Relaxed structures from a DFT study of gaseous W(NtBu)(NMe2)2; name: (tert-butylimido)bis(dimethylamido)tungsten

They can include metastable forms and fragments. An ion may have rearranged or come apart. Learned potentials proposed many of the starting structures.

The neutral form of W(NtBu)(NMe2)2 (8 C, 21 H, 3 N and 1 W atoms, singlet), relaxed in ωB97X-D3(BJ):
33
pbc="F F F"
W -0.052 -0.884 -0.077
C -0.591 2.681 1.524
C 0.112 2.254 0.229
C 1.594 2.649 0.272
C -0.58 2.886 -0.986
N 0.027 0.819 0.104
H -0.11 2.207 2.394
H -1.65 2.377 1.502
H -0.545 3.775 1.653
H 2.102 2.33 -0.651
H 1.703 3.741 0.373
H 2.093 2.161 1.122
H -1.632 2.568 -1.034
H -0.085 2.569 -1.917
H -0.543 3.986 -0.926
C -1.165 -3.19 1.391
N -1.003 -1.746 1.379
C -1.616 -1.112 2.534
H -0.694 -3.652 0.509
H -2.234 -3.473 1.379
H -0.696 -3.638 2.286
H -1.166 -1.488 3.472
H -1.475 -0.026 2.491
H -2.701 -1.323 2.567
C 0.867 -2.919 -2.02
N 0.832 -1.504 -1.692
C 1.51 -0.692 -2.688
H 1.906 -3.29 -2.081
H 0.348 -3.519 -1.256
H 0.369 -3.117 -2.988
H 2.573 -0.986 -2.776
H 1.466 0.368 -2.409
H 1.038 -0.813 -3.68

The cation of W(NtBu)(NMe2)2 (8 C, 21 H, 3 N and 1 W atoms, charge +1, doublet), relaxed in ωB97X-D3(BJ):
33
pbc="F F F"
W -0.135 -0.87 -0.172
C 0.583 2.374 1.861
C 0.335 2.211 0.357
C 1.545 2.68 -0.458
C -0.941 2.94 -0.078
N 0.131 0.789 0.101
H 1.476 1.812 2.174
H -0.28 2.02 2.443
H 0.744 3.437 2.096
H 1.372 2.533 -1.535
H 1.721 3.752 -0.283
H 2.453 2.132 -0.161
H -1.812 2.587 0.495
H -1.137 2.783 -1.15
H -0.828 4.021 0.098
C -1.991 -2.95 0.758
N -1.615 -1.537 0.852
C -2.475 -0.792 1.776
H 0.229 -3.532 -1.225
H -3.026 -3.048 0.394
H -1.91 -3.435 1.744
H -2.41 -1.231 2.784
H -2.166 0.259 1.822
H -3.522 -0.845 1.436
C 1.069 -3.038 -1.739
N 1.143 -1.616 -1.392
C 2.252 -0.934 -2.065
H 1.996 -3.554 -1.445
H -1.335 -3.494 0.06
H 0.918 -3.16 -2.824
H 3.207 -1.405 -1.783
H 2.276 0.124 -1.783
H 2.13 -1.013 -3.158

The anion of W(NtBu)(NMe2)2 (8 C, 21 H, 3 N and 1 W atoms, charge -1, doublet), relaxed in ωB97X-D3(BJ):
33
pbc="F F F"
W -0.019 -0.691 -0.07
C -0.645 2.892 1.511
C 0.134 2.483 0.246
C 1.601 2.93 0.38
C -0.5 3.155 -0.985
N 0.084 1.066 0.086
H -0.204 2.399 2.392
H -1.69 2.555 1.424
H -0.632 3.987 1.669
H 2.163 2.635 -0.52
H 1.685 4.024 0.514
H 2.064 2.424 1.243
H -1.539 2.809 -1.1
H 0.052 2.864 -1.893
H -0.493 4.258 -0.898
C 0.028 -2.983 1.926
N -0.766 -1.935 1.326
C -1.999 -1.717 2.041
H 0.963 -3.124 1.361
H -0.517 -3.954 1.935
H 0.307 -2.756 2.979
H -1.822 -1.44 3.106
H -2.568 -0.903 1.567
H -2.642 -2.626 2.047
C -0.321 -2.524 -2.477
N 0.588 -1.724 -1.688
C 1.841 -1.508 -2.367
H 0.105 -3.53 -2.696
H -1.27 -2.668 -1.937
H -0.565 -2.053 -3.456
H 2.372 -2.465 -2.572
H 2.5 -0.882 -1.746
H 1.705 -0.998 -3.348
